Relaxed structures from a DFT study of N on C's site at the double Shockley stacking fault (6,2) on (0001) in SiC (P63mc); 4H polytype

They can include metastable forms, forms that only their symmetry keeps from distorting, and reference structures, such as a clean host or a free molecule. Many lattices were held, and may come from another functional. Learned potentials proposed many of the starting structures, and made any amorphous part.

A periodic cell with the fault and a point defect at one site (143 C, 1 N and 144 Si atoms, charge +1), relaxed in r2SCAN:
288
Lattice="9.2277 -5.3276 0 0 10.6552 0 -1.538 0.8879 30.1994" pbc="T T T"
Si 4.615 -2.665 0.008
Si 7.691 -2.665 0.008
Si 0.001 -0.001 0.008
Si 3.077 -0.001 0.008
Si 6.153 -0.001 0.008
Si 1.539 2.663 0.008
Si 4.615 2.663 0.008
Si 7.69 2.663 0.008
Si 0.001 5.327 0.008
Si 3.077 5.327 0.008
Si 6.152 5.327 0.008
Si 1.539 7.991 0.008
C 4.615 -2.665 1.894
C 7.691 -2.665 1.894
C 0.001 -0.001 1.894
C 3.077 -0.001 1.894
C 6.153 -0.001 1.894
C 1.539 2.663 1.894
C 4.615 2.663 1.894
C 7.691 2.663 1.894
C 0.001 5.326 1.894
C 3.077 5.326 1.894
C 6.153 5.326 1.894
C 1.539 7.99 1.894
Si 7.691 -4.441 2.525
Si 3.077 -1.777 2.525
Si 6.153 -1.777 2.525
Si 1.539 0.887 2.525
Si 4.615 0.887 2.525
Si 7.691 0.887 2.525
Si 0.001 3.551 2.525
Si 3.077 3.551 2.525
Si 6.153 3.551 2.525
Si 1.539 6.214 2.525
Si 4.615 6.214 2.525
Si 0.001 8.878 2.525
C 7.691 -4.441 4.419
C 3.077 -1.777 4.419
C 6.153 -1.777 4.419
C 1.539 0.886 4.419
C 4.615 0.887 4.419
C 7.691 0.886 4.419
C 0.001 3.55 4.419
C 3.077 3.55 4.419
C 6.153 3.55 4.419
C 1.539 6.214 4.419
C 4.615 6.214 4.419
C 0.001 8.878 4.419
Si 4.615 -2.665 5.041
Si 7.691 -2.665 5.041
Si 0.001 -0.001 5.041
Si 3.077 -0.001 5.041
Si 6.153 -0.001 5.041
Si 1.539 2.662 5.041
Si 4.615 2.663 5.041
Si 7.691 2.662 5.041
Si 0.001 5.326 5.041
Si 3.077 5.326 5.041
Si 6.153 5.326 5.041
Si 1.539 7.99 5.041
C 4.614 -2.664 6.931
C 7.69 -2.665 6.931
C 0 -0.001 6.931
C 3.076 -0.001 6.931
C 6.152 -0.001 6.931
C 1.538 2.663 6.931
C 4.614 2.663 6.931
C 7.69 2.663 6.931
C 0 5.326 6.931
C 3.076 5.327 6.931
C 6.153 5.327 6.931
C 1.538 7.99 6.931
Si 6.152 -3.553 7.558
Si 1.538 -0.889 7.558
Si 4.614 -0.888 7.558
Si 7.69 -0.889 7.558
Si 0 1.775 7.558
Si 3.076 1.775 7.558
Si 6.152 1.775 7.558
Si 1.538 4.439 7.558
Si 4.615 4.439 7.558
Si 7.69 4.439 7.558
Si 0 7.102 7.558
Si 3.076 7.103 7.558
C 6.152 -3.552 9.456
C 4.612 -0.888 9.457
C 7.689 -0.889 9.456
C 0 1.775 9.456
C 3.076 1.775 9.456
C 6.152 1.775 9.455
C 1.538 4.439 9.456
C 4.615 4.44 9.457
C 7.69 4.439 9.456
C 0 7.101 9.457
C 3.076 7.103 9.455
C 1.538 9.766 9.456
Si 4.613 -2.664 10.074
Si 7.69 -2.665 10.073
Si 0 -0.001 10.073
Si 3.074 0 10.075
Si 6.151 0 10.073
Si 1.538 2.663 10.073
Si 4.615 2.663 10.073
Si 7.69 2.662 10.073
Si 0 5.325 10.075
Si 3.077 5.327 10.073
Si 6.154 5.328 10.075
Si 1.538 7.99 10.074
C 4.613 -2.664 11.967
C 7.69 -2.665 11.97
C 0 -0.001 11.97
C 3.073 0.001 11.973
C 6.151 0 11.967
C 1.538 2.663 11.97
C 4.615 2.664 11.967
C 7.69 2.662 11.967
C 0 5.324 11.973
C 3.077 5.327 11.967
C 6.155 5.328 11.973
C 1.538 7.989 11.967
Si 7.693 -4.439 12.587
Si 6.15 -1.775 12.586
Si 1.535 0.889 12.587
Si 4.614 0.889 12.588
Si 7.689 0.886 12.588
Si 0 3.547 12.587
Si 3.079 3.552 12.586
Si 6.154 3.55 12.588
Si 1.539 6.214 12.588
Si 4.614 6.216 12.588
Si 0 8.876 12.586
Si 3.075 8.878 12.588
C 7.696 -4.437 14.5
C 3.074 -1.775 14.482
C 6.15 -1.776 14.481
C 1.531 0.891 14.5
C 4.612 0.889 14.482
C 7.69 0.885 14.482
C 0 3.544 14.499
C 3.078 3.552 14.481
C 6.154 3.552 14.482
C 1.539 6.213 14.482
C 4.616 6.216 14.482
C 0 8.877 14.481
Si 6.148 -3.548 15.101
Si 4.612 -0.887 15.103
Si 7.684 -0.887 15.101
Si 0 1.776 15.079
Si 3.08 1.78 15.101
Si 6.152 1.775 15.103
Si 1.544 4.44 15.101
Si 4.617 4.44 15.103
Si 7.692 4.433 15.101
Si 0 7.1 15.103
Si 3.076 7.103 15.103
Si 1.536 9.761 15.101
C 6.17 -3.556 16.992
C 1.532 -0.871 16.992
C 4.614 -0.889 16.993
C 7.702 -0.903 16.991
N 0 1.775 16.996
C 3.058 1.772 16.992
C 6.152 1.775 16.993
C 1.526 4.425 16.992
C 4.614 4.439 16.993
C 7.696 4.456 16.992
C 0 7.103 16.993
C 3.076 7.103 16.993
Si 4.615 -2.663 17.625
Si 7.671 -2.653 17.631
Si 3.08 -0.003 17.628
Si 6.151 -0.003 17.626
Si 1.557 2.675 17.631
Si 4.613 2.665 17.626
Si 7.692 2.663 17.626
Si 0 5.332 17.628
Si 3.077 5.325 17.626
Si 6.148 5.325 17.628
Si 1.536 7.991 17.626
Si 0 10.633 17.631
C 7.702 -2.671 19.493
C 0 0.014 19.493
C 3.077 -0.001 19.507
C 6.154 -0.001 19.506
C 1.525 2.657 19.493
C 4.611 2.662 19.506
C 7.689 2.666 19.506
C 0 5.329 19.507
C 3.073 5.327 19.506
C 6.15 5.327 19.507
C 1.538 7.994 19.506
C 4.616 7.989 19.506
Si 3.077 -1.777 20.141
Si 6.15 -1.776 20.136
Si 1.543 0.885 20.141
Si 4.615 0.887 20.141
Si 7.689 0.89 20.141
Si -0.001 3.558 20.141
Si 3.077 3.552 20.135
Si 6.149 3.551 20.14
Si 1.537 6.217 20.141
Si 4.612 6.214 20.14
Si 7.684 6.212 20.141
Si -0.001 8.878 20.136
C 7.69 -4.439 22.017
C 3.076 -1.776 22.019
C 6.155 -1.778 22.014
C 1.537 0.888 22.017
C 4.614 0.887 22.019
C 7.689 0.889 22.019
C 3.071 3.55 22.014
C -0.001 3.551 22.017
C 6.15 3.551 22.019
C 1.537 6.217 22.019
C 4.612 6.215 22.019
C -0.001 8.884 22.014
Si 1.539 -0.888 22.656
Si 4.615 -0.889 22.655
Si 7.69 -0.887 22.656
Si -0.001 1.776 22.657
Si 3.076 1.775 22.656
Si 6.151 1.776 22.658
Si 1.537 4.441 22.656
Si 4.612 4.439 22.655
Si 7.688 4.44 22.656
Si -0.001 7.105 22.655
Si 3.075 7.104 22.658
Si 6.151 7.102 22.656
C 6.152 -3.552 24.542
C 1.538 -0.888 24.542
C 4.615 -0.889 24.542
C 7.69 -0.888 24.543
C 0 1.776 24.543
C 3.076 1.776 24.543
C 6.152 1.776 24.544
C 1.537 4.44 24.542
C 4.612 4.439 24.542
C 7.689 4.44 24.542
C 0 7.105 24.542
C 3.076 7.103 24.544
Si 7.69 -4.44 25.174
Si 3.077 -1.776 25.173
Si 6.152 -1.777 25.173
Si 1.538 0.888 25.174
Si 4.614 0.887 25.173
Si 7.69 0.888 25.173
Si 0 3.551 25.174
Si 3.075 3.551 25.173
Si 6.151 3.552 25.173
Si 1.538 6.216 25.173
Si 4.613 6.215 25.173
Si 0 8.88 25.173
C 7.69 -4.44 27.056
C 3.076 -1.776 27.055
C 6.152 -1.776 27.055
C 1.538 0.888 27.056
C 4.614 0.887 27.055
C 7.69 0.888 27.055
C 0 3.551 27.055
C 3.076 3.551 27.055
C 6.152 3.552 27.055
C 1.538 6.215 27.055
C 4.614 6.215 27.055
C 0 8.879 27.055
Si 4.614 -2.664 27.691
Si 7.69 -2.664 27.691
Si 0 0 27.691
Si 3.076 0 27.691
Si 6.152 0 27.691
Si 1.538 2.663 27.691
Si 4.614 2.663 27.691
Si 7.69 2.664 27.691
Si 0 5.327 27.691
Si 3.076 5.327 27.691
Si 6.152 5.327 27.691
Si 1.538 7.991 27.691
C 4.615 -2.665 29.581
C 7.69 -2.665 29.581
C 0.001 -0.001 29.581
C 3.077 -0.001 29.581
C 6.153 -0.001 29.581
C 1.539 2.663 29.581
C 4.615 2.663 29.581
C 7.691 2.663 29.581
C 0.001 5.327 29.581
C 3.077 5.327 29.581
C 6.153 5.327 29.581
C 1.539 7.991 29.581

A periodic cell with the fault and a point defect at one site (143 C, 1 N and 144 Si atoms, charge +1), relaxed in r2SCAN:
288
Lattice="9.2277 -5.3276 0 0 10.6552 0 -1.538 0.8879 30.1994" pbc="T T T"
Si 4.615 -2.664 0.008
Si 7.69 -2.664 0.008
Si 0.001 0 0.008
Si 3.077 0 0.008
Si 6.152 0 0.008
Si 1.539 2.664 0.008
Si 4.614 2.664 0.008
Si 7.691 2.664 0.007
Si 0.001 5.328 0.008
Si 3.077 5.327 0.008
Si 6.153 5.328 0.008
Si 1.539 7.991 0.008
C 4.615 -2.664 1.896
C 7.691 -2.664 1.896
C 0.001 0 1.896
C 3.077 0 1.896
C 6.153 0 1.896
C 1.539 2.664 1.896
C 4.615 2.664 1.896
C 7.691 2.664 1.896
C 0.001 5.328 1.896
C 3.077 5.327 1.896
C 6.153 5.328 1.896
C 1.539 7.991 1.896
Si 7.691 -4.44 2.525
Si 3.077 -1.776 2.525
Si 6.153 -1.776 2.525
Si 1.539 0.888 2.525
Si 4.615 0.888 2.525
Si 7.691 0.888 2.525
Si 0.001 3.552 2.525
Si 3.077 3.552 2.525
Si 6.153 3.552 2.525
Si 1.539 6.216 2.526
Si 4.615 6.216 2.525
Si 0.001 8.879 2.525
C 7.691 -4.44 4.422
C 3.077 -1.776 4.421
C 6.153 -1.776 4.421
C 1.539 0.888 4.421
C 4.615 0.888 4.421
C 7.691 0.888 4.422
C 0.001 3.552 4.421
C 3.077 3.552 4.421
C 6.153 3.552 4.421
C 1.539 6.215 4.422
C 4.615 6.216 4.422
C 0.001 8.879 4.422
Si 4.615 -2.663 5.041
Si 7.691 -2.663 5.041
Si 0.001 0 5.04
Si 3.077 0 5.04
Si 6.153 0 5.041
Si 1.539 2.664 5.041
Si 4.615 2.664 5.04
Si 7.691 2.664 5.041
Si 0.001 5.327 5.041
Si 3.077 5.327 5.041
Si 6.153 5.328 5.041
Si 1.539 7.992 5.04
C 4.614 -2.663 6.933
C 7.69 -2.664 6.933
C 0.001 0 6.933
C 3.076 0.001 6.933
C 6.152 0 6.933
C 1.538 2.664 6.933
C 4.614 2.664 6.933
C 7.691 2.664 6.934
C 0.001 5.327 6.933
C 3.076 5.327 6.934
C 6.153 5.328 6.933
C 1.539 7.992 6.933
Si 6.152 -3.551 7.557
Si 1.539 -0.888 7.557
Si 4.613 -0.887 7.558
Si 7.69 -0.888 7.558
Si 0 1.776 7.557
Si 3.077 1.776 7.557
Si 6.153 1.776 7.558
Si 1.538 4.439 7.559
Si 4.615 4.44 7.558
Si 7.691 4.44 7.559
Si 0.001 7.103 7.557
Si 3.076 7.103 7.557
C 6.151 -3.551 9.456
C 1.538 -0.888 9.458
C 4.611 -0.886 9.461
C 7.689 -0.888 9.456
C 0 1.776 9.459
C 3.076 1.776 9.458
C 6.153 1.776 9.456
C 1.538 4.437 9.461
C 4.615 4.44 9.456
C 7.693 4.441 9.461
C 0 7.103 9.456
C 3.076 7.102 9.456
Si 7.688 -2.663 10.073
Si 0.003 0.002 10.072
Si 3.073 0.002 10.072
Si 6.152 0.001 10.074
Si 1.538 2.66 10.073
Si 4.617 2.665 10.072
Si 7.691 2.663 10.074
Si -0.001 5.327 10.074
Si 3.078 5.327 10.074
Si 6.152 5.329 10.074
Si 1.538 7.989 10.072
Si 4.613 7.991 10.073
C 4.612 -2.663 11.967
C 7.689 -2.663 11.966
C 0.006 0.003 11.984
C 3.07 0.003 11.984
C 6.15 0.001 11.967
C 1.538 2.656 11.984
C 4.616 2.664 11.966
C 7.692 2.664 11.968
C 0 5.325 11.968
C 3.076 5.325 11.968
C 6.154 5.329 11.968
C 1.538 7.99 11.966
Si 7.686 -4.436 12.586
Si 6.15 -1.775 12.589
Si 1.538 0.887 12.564
Si 4.619 0.892 12.587
Si 7.69 0.888 12.589
Si -0.005 3.553 12.586
Si 3.082 3.553 12.587
Si 6.154 3.553 12.589
Si 1.539 6.213 12.589
Si 4.614 6.216 12.589
Si 0.002 8.873 12.586
Si 3.075 8.873 12.586
C 7.708 -4.444 14.477
C 3.071 -1.759 14.477
C 6.153 -1.777 14.479
N 1.538 0.887 14.48
C 4.596 0.884 14.477
C 7.69 0.887 14.478
C 0.013 3.537 14.477
C 3.064 3.537 14.477
C 6.152 3.551 14.479
C 1.538 6.215 14.479
C 4.614 6.215 14.478
C 0.006 8.896 14.477
Si 6.154 -3.551 15.111
Si 4.618 -0.891 15.114
Si 7.69 -0.891 15.111
Si -0.019 1.786 15.116
Si 3.095 1.786 15.116
Si 6.151 1.777 15.111
Si 1.539 4.444 15.114
Si 4.615 4.437 15.112
Si 7.686 4.437 15.114
Si 0.002 7.104 15.111
Si 3.074 7.103 15.112
Si 1.538 9.745 15.116
C 1.538 -0.874 16.979
C 4.616 -0.889 16.994
C 7.693 -0.889 16.992
C 0.013 1.768 16.98
C 3.063 1.768 16.979
C 6.15 1.773 16.992
C 1.538 4.44 16.993
C 4.611 4.438 16.992
C 7.688 4.438 16.993
C 0 7.105 16.991
C 3.077 7.105 16.992
C 6.154 7.101 16.992
Si 4.616 -2.666 17.627
Si 7.689 -2.664 17.621
Si 3.082 -0.004 17.628
Si 6.154 -0.002 17.627
Si 1.538 2.67 17.628
Si 4.615 2.664 17.622
Si 7.688 2.662 17.627
Si 0 5.329 17.627
Si 3.076 5.329 17.627
Si 6.15 5.326 17.627
Si 1.538 7.99 17.621
Si -0.006 10.651 17.627
C 4.615 -2.665 19.506
C 7.694 -2.667 19.501
C 0 0 19.504
C 3.075 0 19.504
C 6.153 -0.001 19.506
C 1.538 2.663 19.504
C 4.609 2.661 19.501
C 7.688 2.663 19.506
C 0 5.328 19.506
C 3.075 5.328 19.506
C 6.15 5.326 19.506
C 1.538 7.996 19.501
Si 3.077 -1.777 20.138
Si 6.153 -1.777 20.137
Si 1.537 0.887 20.138
Si 4.614 0.886 20.138
Si 7.69 0.888 20.14
Si 0 3.552 20.138
Si 3.075 3.553 20.138
Si 6.15 3.55 20.137
Si 1.537 6.217 20.137
Si 4.613 6.215 20.14
Si 7.688 6.214 20.138
Si -0.002 8.879 20.138
C 7.689 -4.44 22.018
C 3.075 -1.776 22.018
C 6.153 -1.777 22.018
C 1.537 0.888 22.018
C 4.613 0.887 22.018
C 7.689 0.888 22.02
C 0 3.551 22.018
C 3.075 3.551 22.018
C 6.15 3.551 22.018
C 1.537 6.217 22.017
C 4.613 6.216 22.02
C -0.001 8.88 22.018
Si 6.151 -3.552 22.656
Si 1.537 -0.888 22.655
Si 4.614 -0.889 22.655
Si 7.69 -0.888 22.656
Si -0.001 1.775 22.656
Si 3.075 1.776 22.656
Si 6.151 1.775 22.656
Si 1.537 4.44 22.655
Si 4.613 4.44 22.656
Si 7.688 4.439 22.655
Si -0.001 7.104 22.656
Si 3.075 7.104 22.656
C 6.152 -3.552 24.545
C 1.538 -0.888 24.544
C 4.614 -0.888 24.544
C 7.69 -0.888 24.544
C 0 1.776 24.544
C 3.076 1.776 24.544
C 6.152 1.775 24.544
C 1.538 4.44 24.544
C 4.614 4.439 24.544
C 7.69 4.439 24.544
C 0 7.103 24.545
C 3.076 7.104 24.544
Si 7.69 -4.44 25.173
Si 3.076 -1.776 25.173
Si 6.153 -1.776 25.173
Si 1.538 0.887 25.173
Si 4.614 0.887 25.173
Si 7.69 0.887 25.173
Si 0 3.551 25.173
Si 3.076 3.551 25.173
Si 6.152 3.551 25.173
Si 1.538 6.215 25.173
Si 4.614 6.215 25.173
Si 0 8.879 25.173
C 7.69 -4.44 27.057
C 3.076 -1.776 27.057
C 6.152 -1.776 27.057
C 1.538 0.888 27.057
C 4.614 0.888 27.057
C 7.69 0.888 27.057
C 0 3.551 27.057
C 3.076 3.552 27.057
C 6.152 3.552 27.057
C 1.538 6.215 27.057
C 4.614 6.215 27.057
C 0.001 8.879 27.057
Si 4.615 -2.664 27.69
Si 7.69 -2.664 27.691
Si 0 0 27.691
Si 3.076 0 27.69
Si 6.152 0 27.691
Si 1.538 2.663 27.69
Si 4.614 2.664 27.691
Si 7.69 2.664 27.69
Si 0 5.327 27.69
Si 3.076 5.327 27.691
Si 6.152 5.327 27.69
Si 1.538 7.991 27.691
C 4.615 -2.664 29.583
C 7.69 -2.664 29.583
C 0.001 0 29.583
C 3.077 0 29.583
C 6.153 0 29.583
C 1.539 2.664 29.583
C 4.614 2.664 29.583
C 7.691 2.664 29.583
C 0.001 5.328 29.583
C 3.077 5.327 29.583
C 6.153 5.328 29.583
C 1.539 7.991 29.583

A periodic cell with the fault and a point defect at one site (143 C, 1 N and 144 Si atoms, charge +1), relaxed in r2SCAN:
288
Lattice="9.2277 -5.3276 0 0 10.6552 0 -1.538 0.8879 30.1994" pbc="T T T"
Si 4.615 -2.665 0.009
Si 7.691 -2.665 0.009
Si 0.001 -0.001 0.009
Si 3.077 -0.001 0.009
Si 6.153 -0.001 0.009
Si 1.539 2.663 0.01
Si 4.615 2.663 0.01
Si 7.691 2.663 0.009
Si 0.001 5.327 0.009
Si 3.077 5.327 0.009
Si 6.153 5.327 0.009
Si 1.539 7.99 0.009
C 4.615 -2.665 1.893
C 7.691 -2.665 1.893
C 0.002 -0.001 1.893
C 3.078 -0.001 1.893
C 6.153 -0.001 1.893
C 1.539 2.662 1.893
C 4.615 2.662 1.893
C 7.691 2.662 1.893
C 0.002 5.326 1.893
C 3.077 5.326 1.893
C 6.153 5.326 1.893
C 1.54 7.99 1.893
Si 7.691 -4.441 2.526
Si 3.077 -1.777 2.526
Si 6.153 -1.777 2.526
Si 1.54 0.887 2.526
Si 4.615 0.887 2.526
Si 7.691 0.887 2.526
Si 0.001 3.55 2.526
Si 3.077 3.55 2.526
Si 6.153 3.55 2.526
Si 1.539 6.214 2.526
Si 4.615 6.214 2.526
Si 0.002 8.878 2.526
C 7.692 -4.441 4.418
C 3.078 -1.777 4.418
C 6.154 -1.777 4.418
C 1.54 0.886 4.418
C 4.616 0.886 4.418
C 7.692 0.886 4.418
C 0.002 3.55 4.418
C 3.078 3.55 4.418
C 6.154 3.55 4.418
C 1.54 6.214 4.418
C 4.616 6.214 4.418
C 0.002 8.878 4.418
Si 4.616 -2.665 5.042
Si 7.691 -2.665 5.042
Si 0.002 -0.001 5.042
Si 3.078 -0.001 5.042
Si 6.154 -0.001 5.042
Si 1.54 2.662 5.042
Si 4.616 2.662 5.042
Si 7.691 2.662 5.042
Si 0.002 5.326 5.042
Si 3.078 5.326 5.042
Si 6.153 5.326 5.042
Si 1.54 7.99 5.042
C 4.615 -2.665 6.93
C 7.691 -2.665 6.93
C 0.001 -0.001 6.93
C 3.077 -0.001 6.93
C 6.153 -0.001 6.93
C 1.539 2.663 6.93
C 4.615 2.663 6.93
C 7.691 2.663 6.93
C 0.001 5.327 6.93
C 3.077 5.327 6.93
C 6.153 5.327 6.93
C 1.539 7.99 6.93
Si 6.153 -3.553 7.559
Si 1.539 -0.889 7.559
Si 4.615 -0.889 7.559
Si 7.691 -0.889 7.559
Si 0.001 1.775 7.559
Si 3.077 1.775 7.559
Si 6.153 1.775 7.559
Si 1.539 4.439 7.559
Si 4.615 4.439 7.559
Si 7.691 4.439 7.559
Si 0.001 7.102 7.559
Si 3.077 7.103 7.559
C 6.152 -3.552 9.455
C 1.538 -0.889 9.455
C 4.614 -0.888 9.455
C 7.69 -0.888 9.455
C 0 1.775 9.455
C 3.076 1.775 9.455
C 6.152 1.776 9.455
C 1.538 4.439 9.455
C 4.615 4.439 9.455
C 7.69 4.439 9.455
C 0 7.103 9.455
C 3.076 7.103 9.455
Si 4.614 -2.664 10.074
Si 7.69 -2.664 10.075
Si 0.001 -0.001 10.075
Si 3.076 -0.001 10.075
Si 6.152 0 10.075
Si 1.538 2.663 10.074
Si 4.614 2.663 10.075
Si 7.69 2.663 10.074
Si 0 5.327 10.075
Si 3.076 5.327 10.075
Si 6.153 5.327 10.075
Si 1.538 7.99 10.075
C 4.614 -2.664 11.967
C 7.69 -2.664 11.968
C 0.001 -0.001 11.968
C 3.076 0 11.968
C 6.151 0.001 11.968
C 1.538 2.664 11.968
C 4.614 2.664 11.968
C 7.69 2.663 11.966
C 0 5.327 11.968
C 3.077 5.327 11.968
C 6.154 5.328 11.969
C 1.538 7.989 11.969
Si 7.692 -4.439 12.589
Si 3.076 -1.777 12.588
Si 6.151 -1.776 12.587
Si 1.538 0.888 12.587
Si 4.612 0.889 12.589
Si 7.689 0.888 12.588
Si 0 3.551 12.587
Si 3.076 3.552 12.587
Si 6.153 3.552 12.587
Si 1.538 6.213 12.589
Si 4.615 6.216 12.587
Si 0 8.878 12.587
C 7.693 -4.438 14.488
C 6.151 -1.775 14.482
C 1.538 0.888 14.484
C 4.611 0.889 14.487
C 7.689 0.888 14.482
C 0 3.552 14.485
C 3.076 3.552 14.484
C 6.153 3.552 14.482
C 1.538 6.212 14.487
C 4.615 6.216 14.482
C 0 8.878 14.482
C 3.076 8.878 14.482
Si 6.152 -3.55 15.102
Si 4.613 -0.889 15.102
Si 7.687 -0.887 15.1
Si 0.003 1.778 15.101
Si 3.073 1.778 15.101
Si 6.152 1.777 15.102
Si 1.538 4.436 15.101
Si 4.617 4.441 15.1
Si 7.691 4.439 15.102
Si -0.001 7.103 15.102
Si 3.077 7.103 15.102
Si 1.538 9.765 15.1
C 6.154 -3.551 16.996
C 4.612 -0.887 16.996
C 7.688 -0.887 16.994
C 0.006 1.779 17.013
C 3.069 1.78 17.013
C 6.15 1.777 16.996
C 1.538 4.432 17.013
C 4.615 4.441 16.994
C 7.692 4.44 16.996
C 0 7.101 16.996
C 3.076 7.101 16.996
C 1.538 9.765 16.994
Si 4.614 -2.664 17.617
Si 7.686 -2.659 17.615
Si 3.074 -0.005 17.615
Si 6.149 0.001 17.617
Si 1.538 2.664 17.593
Si 4.618 2.668 17.615
Si 7.69 2.664 17.617
Si -0.006 5.329 17.615
Si 3.081 5.329 17.615
Si 6.154 5.329 17.617
Si 1.538 7.989 17.617
Si 0.002 10.649 17.615
C 4.613 -2.663 19.506
C 7.707 -2.667 19.505
C 0.005 0.018 19.505
C 3.069 0.018 19.505
C 6.151 0 19.507
N 1.537 2.664 19.51
C 4.595 2.661 19.505
C 7.689 2.664 19.506
C 0.011 5.314 19.505
C 3.063 5.314 19.505
C 6.151 5.328 19.507
C 1.537 7.992 19.507
Si 3.073 -1.775 20.139
Si 6.152 -1.774 20.139
Si 1.537 0.866 20.144
Si 4.617 0.886 20.141
Si 7.688 0.886 20.139
Si -0.02 3.563 20.144
Si 3.094 3.564 20.144
Si 6.15 3.554 20.139
Si 1.537 6.221 20.141
Si 4.614 6.214 20.139
Si 7.685 6.214 20.141
Si 0.001 8.88 20.139
C 3.075 -1.772 22.018
C 6.153 -1.777 22.018
C 1.537 0.903 22.006
C 4.614 0.888 22.019
C 7.691 0.887 22.018
C 0.012 3.545 22.006
C 3.062 3.545 22.007
C 6.148 3.55 22.018
C 1.537 6.217 22.019
C 4.61 6.215 22.018
C 7.688 6.215 22.02
C -0.002 8.883 22.018
Si 1.537 -0.888 22.653
Si 4.615 -0.888 22.658
Si 7.688 -0.887 22.653
Si -0.006 1.773 22.659
Si 3.08 1.773 22.659
Si 6.152 1.775 22.658
Si 1.537 4.447 22.66
Si 4.614 4.441 22.653
Si 7.687 4.439 22.658
Si -0.001 7.106 22.658
Si 3.074 7.106 22.658
Si 6.149 7.103 22.658
C 1.537 -0.883 24.538
C 4.615 -0.888 24.543
C 7.693 -0.89 24.538
C 0 1.776 24.541
C 3.075 1.776 24.541
C 6.152 1.775 24.543
C 1.537 4.44 24.542
C 4.609 4.437 24.539
C 7.688 4.44 24.543
C 0 7.105 24.543
C 3.075 7.105 24.543
C 6.15 7.102 24.543
Si 3.076 -1.774 25.174
Si 6.153 -1.777 25.174
Si 1.538 0.889 25.176
Si 4.615 0.887 25.175
Si 7.691 0.887 25.174
Si 0.001 3.551 25.176
Si 3.075 3.551 25.176
Si 6.15 3.55 25.174
Si 1.538 6.217 25.175
Si 4.612 6.215 25.174
Si 7.688 6.215 25.175
Si -0.001 8.881 25.174
C 7.69 -4.44 27.055
C 3.075 -1.776 27.054
C 6.153 -1.776 27.054
C 1.538 0.888 27.055
C 4.614 0.888 27.055
C 7.69 0.887 27.054
C 0 3.551 27.055
C 3.076 3.551 27.055
C 6.151 3.552 27.054
C 1.538 6.215 27.055
C 4.614 6.214 27.054
C 0.001 8.88 27.054
Si 4.614 -2.664 27.691
Si 7.69 -2.665 27.692
Si 0 0 27.692
Si 3.076 0 27.692
Si 6.152 0 27.692
Si 1.538 2.663 27.693
Si 4.614 2.663 27.692
Si 7.69 2.663 27.691
Si 0 5.327 27.692
Si 3.076 5.327 27.692
Si 6.152 5.327 27.692
Si 1.538 7.991 27.692
C 4.615 -2.665 29.579
C 7.691 -2.665 29.58
C 0.001 -0.001 29.58
C 3.077 -0.001 29.58
C 6.153 -0.001 29.58
C 1.539 2.663 29.58
C 4.614 2.663 29.58
C 7.691 2.663 29.579
C 0.001 5.327 29.58
C 3.077 5.327 29.58
C 6.153 5.327 29.58
C 1.539 7.99 29.58
